Relaxed point defects in Sr5Sb2O2 (Ima2)

Each is one defect in a periodic cell, named by the atoms that it adds and removes. Nearby atoms may have rearranged, and its site needn't be the most stable one. Unless it was free, the lattice is the bulk crystal's, which may come from another functional.

One interstitial Sb atom (O12Sb13Sr30, charge -2, atomic moments summing to 0.4 μB), relaxed in r2SCAN+rVV10:
55
Lattice="0 7.1133 -7.0314 10.503 3.5566 -3.5157 0 -7.1133 -14.0628" pbc="T T T"
O 10.188 3.535 -21.956
Sr 5.23 1.128 -21.008
Sr 10.292 1.761 -20.175
Sr 10.304 5.278 -20.137
O 5.183 0.417 -18.686
Sr 2.92 -0.181 -18.384
Sr 7.533 -0.182 -18.392
O 10.214 -0.032 -18.437
Sb 8.137 3.451 -18.353
Sr 5.143 2.409 -17.343
Sr 10.457 -1.777 -16.644
Sr 10.443 1.746 -16.637
Sr 10.431 5.264 -16.642
O 5.215 -4.203 -15.589
Sb 8.058 0.052 -15.059
Sr 7.382 -3.305 -14.958
Sb 2.219 0.02 -14.98
O 5.176 2.931 -14.96
O 10.171 3.529 -14.862
Sr 3.18 -3.251 -14.819
Sr 2.944 3.619 -14.782
Sr 7.502 3.625 -14.811
Sb 8.104 7.059 -14.824
Sr 5.191 0.748 -13.876
Sr 10.26 1.686 -13.143
Sr 10.407 8.866 -13.144
Sb 5.37 -2.477 -12.52
O 5.207 0.848 -11.452
Sb 2.165 3.586 -11.454
Sr 7.326 6.936 -11.35
Sb 2.083 -3.692 -11.256
O 10.086 -0.046 -11.332
Sb 8.121 3.652 -11.339
Sr 3.22 -0.398 -11.175
Sr 7.383 -0.213 -11.197
Sr 5.121 2.936 -10.552
Sr 0.023 1.73 -9.629
Sr 10.292 1.747 -9.629
Sr 10.498 5.318 -9.623
Sr 10.296 8.908 -9.628
O 5.104 3.008 -8.115
Sb 2.187 -0.159 -7.906
O 0.177 3.547 -7.871
Sb 8.067 7.017 -7.946
Sb 2.292 7.099 -7.856
Sr 2.789 3.737 -7.773
Sr 7.346 3.733 -7.77
Sr 5.106 0.816 -7.165
O 5.098 0.505 -4.783
Sb 8.128 3.536 -4.469
Sb 2.172 3.643 -4.379
Sr 2.797 -0.18 -4.323
O 0.147 -0.013 -4.349
Sr 5.134 2.696 -3.799
Sr 0.03 1.782 -2.58

One interstitial Sr atom (O12Sb12Sr31, charge +2), loosely relaxed in r2SCAN+rVV10:
55
Lattice="0 7.1133 -7.0314 10.503 3.5566 -3.5157 0 -7.1133 -14.0628" pbc="T T T"
O 10.398 3.558 -21.978
Sr 5.276 1.074 -21.005
Sr 10.465 1.765 -20.229
O 5.274 0.394 -18.722
Sb 8.084 3.602 -18.562
Sr 3.057 -0.316 -18.4
Sr 7.498 -0.314 -18.417
Sr 5.281 2.344 -17.341
Sr 0.171 1.796 -16.719
Sr 10.37 1.795 -16.724
O 5.275 3.333 -15.186
Sr 7.852 -3.528 -15.055
Sr 2.675 -3.523 -15.039
Sb 2.534 -0.05 -14.956
Sb 8.004 -0.034 -14.975
Sr 3.02 3.967 -14.959
Sb 8.197 7.201 -15
O 5.253 -3.793 -14.935
O 0.111 -3.563 -14.948
Sr 7.534 3.973 -14.948
Sr 5.265 1.492 -13.739
Sr 5.279 -1.983 -13.256
Sr 0.1 -5.351 -13.194
Sr 0.177 1.805 -13.228
Sr 10.376 1.804 -13.229
Sr 10.495 8.877 -13.209
O 5.26 0.145 -11.745
Sb 2.469 -3.522 -11.52
O 0.077 0.019 -11.479
O 10.423 0.015 -11.478
Sb 2.495 3.521 -11.523
Sb 8.049 3.526 -11.499
Sr 2.796 -0.115 -11.346
Sr 7.739 -0.109 -11.342
Sr 7.484 6.923 -11.29
Sr 5.259 2.261 -10.293
Sr 0.054 1.827 -9.687
Sr 10.499 1.831 -9.684
O 5.253 2.986 -8.057
Sb 2.351 0.065 -7.975
O 0.072 3.553 -7.928
Sb 2.39 7.12 -7.918
Sb 8.169 7.119 -7.931
Sr 2.997 3.751 -7.835
Sr 7.497 3.753 -7.832
Sr 5.264 0.934 -6.865
Sr 0.067 1.762 -6.179
Sr 0.03 5.302 -6.2
O 5.255 0.62 -4.501
O 0.048 -0.002 -4.406
Sb 2.343 3.529 -4.441
Sb 8.193 3.515 -4.439
Sr 3.014 -0.187 -4.252
Sr 5.257 2.712 -3.362
Sr 0.035 1.742 -2.68

One interstitial Sr atom (O12Sb12Sr31, charge +1, atomic moments summing to 0.2 μB), relaxed in r2SCAN+rVV10:
55
Lattice="0 7.1133 -7.0314 10.503 3.5566 -3.5157 0 -7.1133 -14.0628" pbc="T T T"
O 10.395 3.554 -21.987
Sr 5.272 1.115 -20.967
Sr 10.447 1.791 -20.208
O 5.274 0.384 -18.707
Sb 8.104 3.596 -18.546
Sr 3.058 -0.299 -18.373
Sr 7.492 -0.302 -18.389
Sr 5.284 2.372 -17.371
Sr 0.141 1.801 -16.724
Sr 10.382 1.791 -16.714
O 5.27 3.317 -15.18
O 5.259 -3.791 -14.974
O 0.123 -3.564 -14.953
Sr 2.691 -3.505 -15.014
Sr 7.847 -3.511 -15.037
Sb 8.011 -0.051 -14.971
Sb 2.508 -0.047 -14.958
Sr 3.02 3.947 -14.965
Sr 7.522 3.947 -14.959
Sb 8.193 7.194 -14.985
Sr 5.262 1.403 -13.82
Sr 0.112 -5.326 -13.173
Sr 5.304 -2.036 -13.213
Sr 0.161 1.783 -13.243
Sr 10.388 1.783 -13.242
Sr 10.497 8.882 -13.206
O 5.263 0.166 -11.752
Sb 2.447 -3.526 -11.514
O 0.087 0.024 -11.464
O 10.41 0.021 -11.465
Sb 2.473 3.541 -11.514
Sb 8.069 3.544 -11.491
Sr 2.803 -0.14 -11.358
Sr 7.738 -0.118 -11.348
Sr 7.483 6.931 -11.288
Sr 5.257 2.275 -10.338
Sr 0.066 1.82 -9.686
Sr 10.497 1.824 -9.687
O 5.248 2.989 -8.082
Sb 2.356 0.06 -7.967
O 0.086 3.556 -7.926
Sb 2.4 7.124 -7.914
Sb 8.166 7.12 -7.933
Sr 2.99 3.749 -7.846
Sr 7.489 3.758 -7.845
Sr 5.257 0.945 -6.88
Sr 0.078 1.765 -6.175
Sr 0.032 5.313 -6.192
O 5.252 0.612 -4.516
O 0.066 -0.001 -4.405
Sb 2.344 3.54 -4.439
Sb 8.191 3.516 -4.444
Sr 3.003 -0.176 -4.255
Sr 5.253 2.711 -3.366
Sr 0.041 1.75 -2.67

O in place of one Sb atom (O13Sb11Sr30, charge +1), relaxed in r2SCAN+rVV10:
54
Lattice="0 7.1133 -7.0314 10.503 3.5566 -3.5157 0 -7.1133 -14.0628" pbc="T T T"
Sr 5.205 0.888 -21.121
Sr 10.425 1.751 -20.117
O 4.942 0.873 -18.715
Sb 8.084 3.531 -18.451
Sr 2.886 -0.387 -18.406
O 0.345 0.031 -18.424
Sr 7.183 0.125 -18.186
Sr 4.554 3.083 -17.788
Sr 0.111 1.739 -16.644
O 5.095 3.023 -15.405
O 5.211 -4.137 -15.208
Sr 2.916 -3.428 -15.127
Sr 7.379 3.664 -15.057
Sb 2.4 -0.076 -15.014
Sb 8.207 6.962 -15.043
O 0.434 -3.564 -14.86
Sb 8.323 -0.02 -14.913
Sr 7.397 -3.343 -14.827
Sr 2.934 3.771 -14.595
Sr 5.268 0.935 -14.146
Sr 0.055 -5.389 -13.207
Sr 0.161 1.694 -13.155
Sr 10.329 8.854 -13.161
Sr 0.351 -1.911 -12.985
O 5.247 0.48 -11.765
Sb 8.192 3.427 -11.58
Sr 7.474 -0.197 -11.392
O 0.405 -0.013 -11.412
Sr 7.592 6.789 -11.359
O 10.19 7.08 -11.391
Sr 2.971 -0.338 -11.301
Sb 2.317 3.638 -11.319
O 2.188 -2.749 -11.241
Sr 5.262 2.564 -10.555
Sr 0.263 -1.879 -9.704
Sr 0.072 1.719 -9.665
Sr 10.399 1.765 -9.653
Sr 10.386 8.859 -9.647
O 5.311 2.965 -8.17
O 0.421 -3.601 -7.905
O 10.199 3.551 -7.883
Sb 2.296 7.038 -7.93
Sb 8.166 7.138 -7.861
Sb 2.37 -0.015 -7.841
Sr 3.095 3.697 -7.825
Sr 7.574 3.759 -7.82
Sr 5.346 0.86 -7.044
Sr 0.005 1.724 -6.154
O 5.329 0.493 -4.663
Sb 2.329 3.467 -4.466
Sr 3.095 -0.208 -4.29
Sb 8.151 3.754 -4.332
Sr 5.314 2.573 -3.545
Sr 0.02 1.772 -2.63

O in place of one Sr atom (O13Sb12Sr29, charge +2), relaxed in r2SCAN+rVV10:
54
Lattice="0 7.1133 -7.0314 10.503 3.5566 -3.5157 0 -7.1133 -14.0628" pbc="T T T"
O 10.111 3.717 -22.009
Sr 5.323 1.036 -21.127
Sr 10.294 1.821 -20.284
O 5.27 0.633 -18.756
Sr 7.56 -0.134 -18.51
O 10.231 0.022 -18.524
Sb 8.065 3.64 -18.543
Sr 3.112 -0.192 -18.394
Sr 5.201 2.6 -17.443
Sr 10.501 -1.747 -16.785
Sr 10.399 1.821 -16.81
Sr 0.11 1.787 -16.667
O 6.391 1.893 -15.419
O 5.27 -4.058 -15.344
Sr 3.065 -3.328 -14.956
Sr 7.464 -3.184 -14.964
Sb 2.317 -0.083 -15.016
Sb 7.744 0.331 -15.023
Sr 7.826 3.796 -14.973
O 10.417 3.613 -14.934
Sb 8.232 7.183 -14.903
Sb 3.256 4.815 -14.497
Sr 4.651 1.848 -13.815
Sr 0.019 1.826 -13.352
Sr 10.379 1.693 -13.216
Sr 10.493 5.414 -13.202
Sr 10.489 8.984 -13.177
O 3.826 4.305 -12.33
O 5.088 0.863 -11.659
Sr 2.997 -0.22 -11.561
Sb 2.232 -3.499 -11.507
Sr 7.392 -0.078 -11.468
O 9.909 -0.005 -11.532
Sb 8.297 3.653 -11.465
Sb 2.182 3.424 -11.363
Sr 7.375 6.968 -11.446
Sr 5.229 2.981 -10.591
Sr 10.431 1.705 -9.744
Sr 10.353 8.96 -9.675
O 5.089 2.902 -8.183
Sb 8.141 6.983 -8.049
O 0.36 3.542 -7.926
Sb 2.359 7.201 -7.908
Sr 7.31 3.659 -7.735
Sr 2.928 3.932 -7.716
Sr 5.089 0.671 -7.251
Sr 0.062 1.815 -6.1
O 5.163 0.553 -4.857
O 0.417 -0.056 -4.499
Sb 8.164 3.594 -4.479
Sb 2.267 3.683 -4.422
Sr 3.017 -0.412 -4.315
Sr 5.189 2.647 -3.665
Sr 0.105 1.813 -2.694

O in place of one Sr atom (O13Sb12Sr29, charge +4), relaxed in r2SCAN+rVV10:
54
Lattice="0 7.1133 -7.0314 10.503 3.5566 -3.5157 0 -7.1133 -14.0628" pbc="T T T"
O 10.223 3.67 -22.005
Sr 5.308 1.01 -21.21
Sr 10.356 1.877 -20.278
Sr 10.432 5.44 -20.26
O 5.264 0.666 -18.83
Sr 3.057 -0.059 -18.48
O 10.428 0.129 -18.498
Sb 8.167 3.621 -18.455
Sr 7.526 -0.071 -18.437
Sr 5.208 2.751 -17.736
Sr 10.5 -1.672 -16.729
Sr 10.4 1.851 -16.726
Sr 10.432 5.375 -16.738
O 5.25 -4.005 -15.317
O 5.079 3.023 -15.272
Sb 8.115 0.129 -15.037
Sb 2.372 0.317 -15.028
Sr 3.032 -3.329 -14.924
Sr 7.537 -3.257 -14.943
Sr 7.404 3.778 -14.897
Sb 8.16 7.16 -14.852
Sb 3.169 3.238 -14.757
Sr 5.304 0.935 -13.856
Sr 10.327 1.713 -13.226
Sr 10.49 5.432 -13.225
Sr 10.465 9.039 -13.165
O 3.857 3.041 -12.818
Sb 2.27 -3.427 -11.467
Sr 2.855 -0.136 -11.523
O 5.193 0.535 -11.507
Sb 2.317 3.589 -11.47
Sb 8.288 3.693 -11.453
O 10.06 0.049 -11.396
Sr 7.317 7.029 -11.39
Sr 7.51 -0.2 -11.254
O 0.264 0.052 -11.348
Sr 5.27 2.757 -10.685
Sr 10.347 1.779 -9.665
Sr 10.415 9.039 -9.687
O 5.096 2.923 -8.241
O 0.49 3.591 -8.024
Sb 8.188 7.105 -8.048
Sb 2.309 7.277 -7.877
Sr 7.273 3.815 -7.8
Sr 2.984 4.042 -7.78
Sr 5.085 0.821 -7.196
Sr 0.061 1.934 -6.113
O 5.109 0.656 -4.828
O 0.414 0.04 -4.511
Sb 8.189 3.643 -4.522
Sb 2.299 3.745 -4.43
Sr 2.909 0.01 -4.078
Sr 5.232 2.807 -3.653
Sr 0.057 1.918 -2.651

O in place of one Sr atom (O13Sb12Sr29, charge -2), loosely relaxed in r2SCAN+rVV10:
54
Lattice="0 7.1133 -7.0314 10.503 3.5566 -3.5157 0 -7.1133 -14.0628" pbc="T T T"
O 10.046 3.529 -21.762
Sr 5.47 0.847 -20.929
Sr 10.255 1.744 -20.188
O 5.423 0.336 -18.583
O 9.975 -0.016 -18.536
Sr 3.13 -0.237 -18.356
Sb 8.215 3.743 -18.333
Sr 7.647 -0.701 -18.013
Sr 5.41 2.485 -17.512
O 7.644 -3.111 -17.189
Sr 0.111 1.844 -16.902
Sr 10.422 1.515 -16.703
O 5.252 3.048 -15.178
Sb 2.321 -0.166 -15.029
Sr 2.955 3.817 -14.975
O 5.336 -4.14 -14.936
Sr 7.472 3.797 -14.859
Sb 8.26 7.213 -14.934
Sb 8.111 0.201 -14.768
Sr 3.099 -3.514 -14.719
Sr 7.567 -3.135 -14.721
Sr 5.14 0.988 -14.002
Sr 0.192 1.735 -13.256
O 5.243 0.568 -11.657
Sb 2.428 3.63 -11.578
Sb 8.259 3.594 -11.466
Sr 7.486 6.844 -11.464
Sb 2.487 -3.568 -11.42
Sr 2.952 -0.247 -11.373
O 0.34 0.001 -11.426
Sr 7.495 -0.115 -11.329
Sr 5.209 2.654 -10.544
Sr 0.05 -1.745 -9.677
Sr 0.259 1.812 -9.692
Sr 0.227 5.313 -9.703
Sr 10.195 9.538 -9.72
O 5.277 3.208 -8.235
Sb 8.247 7.161 -8.214
Sr 7.513 3.944 -8.139
O 0.451 3.587 -7.987
O 0.305 -3.492 -7.927
Sb 2.512 0.062 -7.94
Sr 2.96 3.888 -7.754
Sb 2.437 7.186 -7.844
Sr 5.339 1.253 -6.856
Sr 0.084 -1.686 -6.171
Sr 0.268 1.974 -6.123
Sb 8.024 3.173 -5.022
O 5.283 0.529 -4.561
O 0.333 0.073 -4.403
Sr 2.985 -0.071 -4.299
Sb 2.497 3.602 -4.277
Sr 5.494 2.568 -3.234
Sr 0.114 1.789 -2.493

O in place of one Sr atom (O13Sb12Sr29, charge -4), relaxed in r2SCAN+rVV10:
54
Lattice="0 7.1133 -7.0314 10.503 3.5566 -3.5157 0 -7.1133 -14.0628" pbc="T T T"
Sr 5.3 0.929 -20.99
Sr 10.42 1.601 -20.069
O 5.044 0.489 -18.682
O 9.181 0.053 -18.557
Sr 2.74 -0.13 -18.482
Sb 8.133 3.633 -18.476
O 0.021 -0.202 -18.289
Sr 7.123 -0.667 -18.12
Sr 5.277 2.498 -17.462
Sr 10.38 1.174 -16.881
Sr 0.04 1.782 -16.904
Sr 0.207 -5.1 -15.877
O 5.466 -4.11 -15.094
O 5.333 3.195 -15.141
O 1.347 -3.236 -15.041
Sb 2.474 0.293 -15.025
Sr 7.703 3.722 -14.995
Sb 8.192 7.051 -14.971
Sr 7.765 -3.495 -14.892
O 10.397 3.58 -14.905
Sr 3.047 3.808 -14.93
Sb 7.971 -0.065 -14.848
Sr 3.484 -2.828 -14.555
Sr 5.276 1.237 -13.812
Sr 0.045 1.639 -13.283
Sr 10.387 1.738 -13.264
Sr 10.445 8.92 -13.178
O 10.284 -0.012 -11.467
O 5.221 0.59 -11.506
Sb 2.325 3.533 -11.508
Sb 8.161 3.557 -11.498
Sr 7.616 6.919 -11.364
O 10.415 7.074 -11.416
Sb 2.429 -3.418 -11.312
Sr 7.574 -0.196 -11.347
Sr 2.944 -0.116 -11.302
Sr 5.282 2.706 -10.441
Sr 10.381 1.738 -9.708
Sr 10.463 9.004 -9.671
Sr 0.039 1.793 -9.643
O 5.302 3.007 -8.107
O 10.29 3.444 -7.963
Sb 2.497 6.868 -8
Sb 8.128 7.07 -8.042
Sb 2.315 0.004 -7.886
Sr 3.001 3.648 -7.774
Sr 7.681 3.746 -7.777
Sr 5.323 0.95 -6.934
Sr 0.044 1.817 -5.962
O 5.231 0.362 -4.621
Sb 8.04 3.306 -4.454
Sb 2.424 3.526 -4.493
Sr 2.962 -0.231 -4.316
Sr 5.191 2.377 -3.305

O in place of one Sr atom (O13Sb12Sr29, charge +3, atomic moments summing to 0.2 μB), relaxed in r2SCAN+rVV10:
54
Lattice="0 7.1133 -7.0314 10.503 3.5566 -3.5157 0 -7.1133 -14.0628" pbc="T T T"
O 10.21 3.671 -22.003
Sr 5.312 1.009 -21.208
Sr 10.349 1.877 -20.276
Sr 10.45 5.447 -20.253
O 5.267 0.664 -18.825
Sr 3.054 -0.053 -18.474
O 10.43 0.128 -18.499
Sb 8.164 3.625 -18.461
Sr 7.527 -0.076 -18.439
Sr 5.209 2.748 -17.722
Sr 10.495 -1.676 -16.734
Sr 10.419 1.857 -16.723
Sr 10.447 5.383 -16.733
O 5.245 -4.01 -15.318
O 5.095 3.045 -15.269
Sr 7.532 -3.254 -14.953
Sb 8.118 0.141 -15.026
Sb 2.387 0.3 -15.022
Sr 3.021 -3.318 -14.926
Sr 7.424 3.793 -14.877
Sb 8.169 7.174 -14.866
Sb 3.182 3.289 -14.753
Sr 5.291 0.951 -13.85
Sr 10.381 1.741 -13.205
Sr 10.444 9.038 -13.165
O 3.881 3.075 -12.819
Sb 2.28 -3.458 -11.49
O 5.198 0.534 -11.511
Sb 2.307 3.598 -11.492
Sb 8.247 3.684 -11.464
Sr 2.863 -0.154 -11.424
O 0.244 0.054 -11.365
O 10.072 0.052 -11.405
Sr 7.312 7.019 -11.419
Sr 7.53 -0.166 -11.253
Sr 5.245 2.754 -10.673
Sr 0.033 1.845 -9.668
Sr 10.408 1.814 -9.702
Sr 10.399 9.026 -9.689
O 5.108 2.923 -8.229
Sb 8.186 7.088 -8.056
O 0.452 3.622 -8.01
Sb 2.313 7.267 -7.894
Sr 7.295 3.769 -7.805
Sr 2.967 3.997 -7.781
Sr 5.006 0.783 -7.225
Sr 0.082 1.904 -6.142
O 5.106 0.655 -4.838
O 0.366 0.05 -4.476
Sb 8.182 3.655 -4.502
Sb 2.294 3.754 -4.413
Sr 2.883 -0.008 -4.146
Sr 5.239 2.79 -3.657
Sr 0.04 1.91 -2.659

O in place of one Sr atom (O13Sb12Sr29, charge -3, atomic moments summing to 0.5 μB), relaxed in r2SCAN+rVV10:
54
Lattice="0 7.1133 -7.0314 10.503 3.5566 -3.5157 0 -7.1133 -14.0628" pbc="T T T"
Sr 9.84 2.89 -23.79
O 9.954 3.584 -21.612
Sr 5.467 0.734 -20.929
Sr 10.231 1.707 -20.21
O 5.405 0.281 -18.57
O 9.964 -0.057 -18.533
Sr 3.117 -0.319 -18.357
Sb 8.23 3.727 -18.238
Sr 7.628 -0.827 -17.912
Sr 5.402 2.435 -17.528
O 7.641 -3.023 -16.844
Sr 0.129 1.858 -16.831
Sr 10.415 1.484 -16.71
O 5.239 3.014 -15.195
Sb 2.32 -0.229 -15.035
Sr 2.976 3.842 -14.971
Sb 8.275 7.123 -15.015
Sr 7.457 3.772 -14.857
O 5.3 -4.222 -14.825
Sr 3.063 -3.614 -14.738
Sb 8.131 0.234 -14.702
Sr 7.445 -3.078 -14.489
Sr 5.128 0.959 -14.023
Sr 0.22 1.725 -13.25
O 5.248 0.53 -11.686
Sb 2.437 3.651 -11.594
Sr 7.593 6.898 -11.557
O 0.41 -0.043 -11.45
Sb 8.277 3.597 -11.493
Sb 2.484 -3.601 -11.422
Sr 2.969 -0.305 -11.401
Sr 7.501 -0.115 -11.309
Sr 5.2 2.622 -10.584
Sr 0.081 -1.743 -9.67
Sr 0.275 1.783 -9.738
Sr 0.191 5.314 -9.722
O 5.228 3.256 -8.309
Sr 7.431 4.079 -8.283
Sb 8.26 7.25 -8.306
O 0.44 3.516 -8.087
Sb 2.561 0.08 -7.968
O 0.368 -3.484 -7.914
Sr 2.917 3.882 -7.784
Sb 2.368 7.161 -7.805
Sr 5.4 1.348 -6.844
Sr 0.101 -1.654 -6.168
Sr 0.299 2.03 -6.136
Sb 7.969 3.2 -5.334
O 5.374 0.544 -4.571
O 0.439 0.087 -4.455
Sr 3.053 -0.019 -4.285
Sb 2.591 3.526 -4.24
Sr 5.696 2.577 -3.153
Sr 0.063 1.771 -2.546

Sb in place of one O atom (O11Sb13Sr30, charge -1), relaxed in r2SCAN+rVV10:
54
Lattice="0 7.1133 -7.0314 10.503 3.5566 -3.5157 0 -7.1133 -14.0628" pbc="T T T"
Sr 5.269 1.036 -21.148
Sr 10.322 1.815 -20.235
Sb 8.033 3.586 -18.577
Sr 2.537 -0.198 -18.464
Sr 7.965 -0.212 -18.496
O 0.07 0.03 -18.478
O 10.428 0.024 -18.477
Sr 5.257 2.542 -17.367
Sb 5.27 -0.807 -17.232
Sr 0.043 1.828 -16.674
Sr 10.439 1.839 -16.669
Sr 10.478 5.37 -16.665
O 5.252 -4.16 -15.384
Sr 3.134 -3.112 -15.096
Sr 7.338 -3.058 -15.132
O 5.251 3.001 -15.078
Sb 8.174 7.118 -14.963
O 10.386 3.594 -14.901
Sb 2.131 0.071 -14.843
Sb 8.362 0.098 -14.827
Sr 2.917 3.679 -14.79
Sr 7.56 3.694 -14.764
Sr 5.24 0.758 -14.222
Sr 0.171 -5.289 -13.2
O 5.245 0.555 -11.754
Sb 2.464 -3.532 -11.556
Sr 3.005 -0.159 -11.409
Sr 7.471 -0.156 -11.396
Sb 2.328 3.603 -11.447
Sb 8.179 3.624 -11.393
Sr 7.407 7.037 -11.319
Sr 5.231 2.655 -10.587
Sr 0.075 1.806 -9.654
Sr 10.471 1.809 -9.655
Sr 0.023 5.312 -9.685
Sr 10.381 8.876 -9.694
Sr 0.028 -1.744 -9.626
O 5.223 3 -8.185
Sb 2.346 -0.032 -7.97
Sb 8.146 7.026 -7.954
O 0.176 -3.523 -7.874
O 0.206 3.557 -7.914
Sb 2.383 7.073 -7.925
Sr 2.911 3.728 -7.821
Sr 7.462 3.74 -7.821
Sr 5.231 0.892 -7.097
Sr 0.054 1.759 -6.168
O 5.218 0.702 -4.716
Sb 8.315 3.502 -4.487
O 0.193 -0.009 -4.399
Sb 2.155 3.57 -4.446
Sr 2.967 -0.076 -4.308
Sr 5.221 2.995 -3.773
Sr 0.155 1.745 -2.656

Sb in place of one O atom (O11Sb13Sr30, charge -2, atomic moments summing to 0.2 μB), relaxed in r2SCAN+rVV10:
54
Lattice="0 7.1133 -7.0314 10.503 3.5566 -3.5157 0 -7.1133 -14.0628" pbc="T T T"
Sr 5.275 0.825 -21.419
Sr 10.341 1.824 -20.214
Sr 7.8 -0.196 -18.467
O 0.169 0.034 -18.469
O 10.302 0.023 -18.469
Sb 8.078 3.648 -18.518
Sr 2.681 -0.185 -18.445
Sr 5.259 2.47 -17.508
Sb 5.252 -0.984 -16.86
Sr 0.055 1.835 -16.677
Sr 10.413 1.844 -16.678
Sr 10.481 5.387 -16.671
O 5.264 -4.28 -15.458
O 5.248 3.006 -15.184
Sr 7.247 -3.052 -15.052
Sr 3.259 -3.084 -15.038
Sb 8.17 7.144 -14.966
O 10.365 3.621 -14.901
Sr 2.933 3.687 -14.871
Sr 7.548 3.695 -14.853
Sb 2.124 0.085 -14.821
Sb 8.368 0.114 -14.807
Sr 5.241 0.82 -14.18
Sr 0.139 -5.27 -13.183
O 5.25 0.578 -11.714
Sb 2.417 -3.467 -11.502
Sb 2.34 3.614 -11.468
Sr 3.001 -0.146 -11.418
Sr 7.486 -0.139 -11.404
Sb 8.17 3.636 -11.406
Sr 7.432 7.052 -11.326
Sr 5.227 2.667 -10.564
Sr 0.065 1.815 -9.665
Sr 10.49 1.818 -9.667
Sr 0.021 5.32 -9.689
Sr 10.409 8.903 -9.677
Sr 0.02 -1.726 -9.639
O 5.219 3.02 -8.161
Sb 2.355 -0.014 -7.982
Sb 8.221 6.985 -7.982
O 0.165 -3.498 -7.875
O 0.209 3.56 -7.921
Sb 2.309 7.047 -7.93
Sr 2.882 3.716 -7.822
Sr 7.474 3.724 -7.821
Sr 5.227 0.904 -7.076
Sr 0.074 1.762 -6.172
O 5.221 0.677 -4.702
Sb 8.3 3.492 -4.498
O 0.242 -0.005 -4.403
Sb 2.169 3.57 -4.443
Sr 2.937 -0.06 -4.302
Sr 5.224 2.994 -3.793
Sr 0.128 1.774 -2.639

Sb in place of one Sr atom (O12Sb13Sr29, charge +1), loosely relaxed in r2SCAN+rVV10:
54
Lattice="0 7.1133 -7.0314 10.503 3.5566 -3.5157 0 -7.1133 -14.0628" pbc="T T T"
O 10.473 3.703 -22.092
Sr 5.269 0.95 -21.05
Sr 10.409 1.804 -20.242
O 5.294 0.552 -18.672
O 10.412 0.127 -18.562
Sb 8.155 3.596 -18.478
Sr 7.614 -0.148 -18.366
Sr 3.057 -0.199 -18.35
Sr 5.233 2.661 -17.575
Sr 10.433 1.738 -16.701
Sr 0.065 1.821 -16.643
O 5.203 -4.083 -15.19
O 5.242 2.972 -15.183
Sb 2.325 -0.033 -14.971
Sr 2.91 -3.397 -14.885
Sr 7.46 -3.349 -14.873
Sb 8.219 -0.061 -14.947
Sb 8.156 7.09 -14.939
Sr 2.977 3.697 -14.793
Sr 7.479 3.763 -14.848
Sr 5.261 0.844 -14.085
Sr 0.057 1.76 -13.154
Sr 10.449 1.782 -13.16
Sr 10.424 8.877 -13.182
Sb 0.06 -5.458 -13.038
O 5.218 0.517 -11.7
Sb 2.261 -3.651 -11.516
Sr 2.928 -0.202 -11.382
O 0.091 -0.017 -11.413
Sb 2.322 3.614 -11.419
Sb 8.153 3.562 -11.443
Sr 7.495 -0.179 -11.313
Sr 7.456 6.897 -11.33
Sr 5.223 2.614 -10.527
Sr 10.428 1.786 -9.651
Sr 10.42 8.867 -9.698
Sr 0.078 1.776 -9.646
O 5.231 3.028 -8.138
Sb 8.162 7.101 -7.952
O 0.016 -3.559 -7.886
Sb 2.34 -0.068 -7.934
O 0.079 3.553 -7.895
Sr 2.948 3.741 -7.815
Sr 7.503 3.757 -7.826
Sb 2.275 7.137 -7.814
Sr 5.229 0.919 -7.016
Sr 0.061 1.761 -6.124
O 5.212 0.558 -4.629
O 0.008 0.011 -4.356
Sb 2.306 3.599 -4.403
Sb 8.176 3.583 -4.367
Sr 2.927 -0.146 -4.304
Sr 5.236 2.665 -3.509
Sr 0.033 1.789 -2.548

Sb in place of one Sr atom (O12Sb13Sr29, charge +3), loosely relaxed in r2SCAN+rVV10:
54
Lattice="0 7.1133 -7.0314 10.503 3.5566 -3.5157 0 -7.1133 -14.0628" pbc="T T T"
O 10.492 3.55 -21.951
Sb 5.261 0.719 -21.248
O 5.244 0.741 -19.26
Sr 2.898 -0.067 -18.416
Sr 7.636 -0.061 -18.423
O 10.415 -0.017 -18.446
Sb 8.219 3.58 -18.444
Sr 5.244 2.769 -17.686
Sr 0.007 -1.732 -16.623
Sr 10.481 -1.732 -16.616
Sr 0.072 1.815 -16.639
Sr 10.434 1.819 -16.647
O 5.251 3.041 -15.307
Sb 2.382 -0.078 -14.988
Sb 8.124 -0.059 -14.98
Sb 8.198 7.103 -14.956
O 5.272 -4.523 -14.899
Sr 2.994 3.762 -14.887
Sr 7.509 3.766 -14.881
Sr 2.957 -3.433 -14.708
Sr 7.605 -3.424 -14.721
Sr 5.247 0.99 -14.041
Sr 0.101 1.783 -13.162
Sr 10.407 1.782 -13.165
Sr 10.433 8.829 -13.218
O 5.25 0.551 -11.667
Sb 2.277 -3.533 -11.43
O 0.019 0.007 -11.406
Sb 2.332 3.61 -11.433
Sb 8.171 3.596 -11.424
Sr 7.542 6.909 -11.443
O 10.469 7.137 -11.37
Sr 2.993 -0.182 -11.336
Sr 7.51 -0.166 -11.334
Sr 5.252 2.65 -10.539
Sr 0.062 1.77 -9.674
Sr 10.439 1.776 -9.672
Sr 10.425 8.895 -9.65
O 5.244 2.99 -8.129
O 0.026 -3.548 -7.891
Sb 2.318 -0.007 -7.923
Sb 2.522 7.169 -7.866
Sb 7.994 7.163 -7.856
Sr 2.98 3.647 -7.837
Sr 7.51 3.646 -7.842
Sr 5.269 0.864 -7.052
Sr 0.068 1.714 -6.185
O 5.258 0.584 -4.634
Sr 2.971 -0.197 -4.391
Sb 2.276 3.611 -4.377
Sb 8.219 3.587 -4.385
O 0.056 0.03 -4.333
Sr 5.252 2.585 -3.465
Sr 0.073 1.784 -2.609
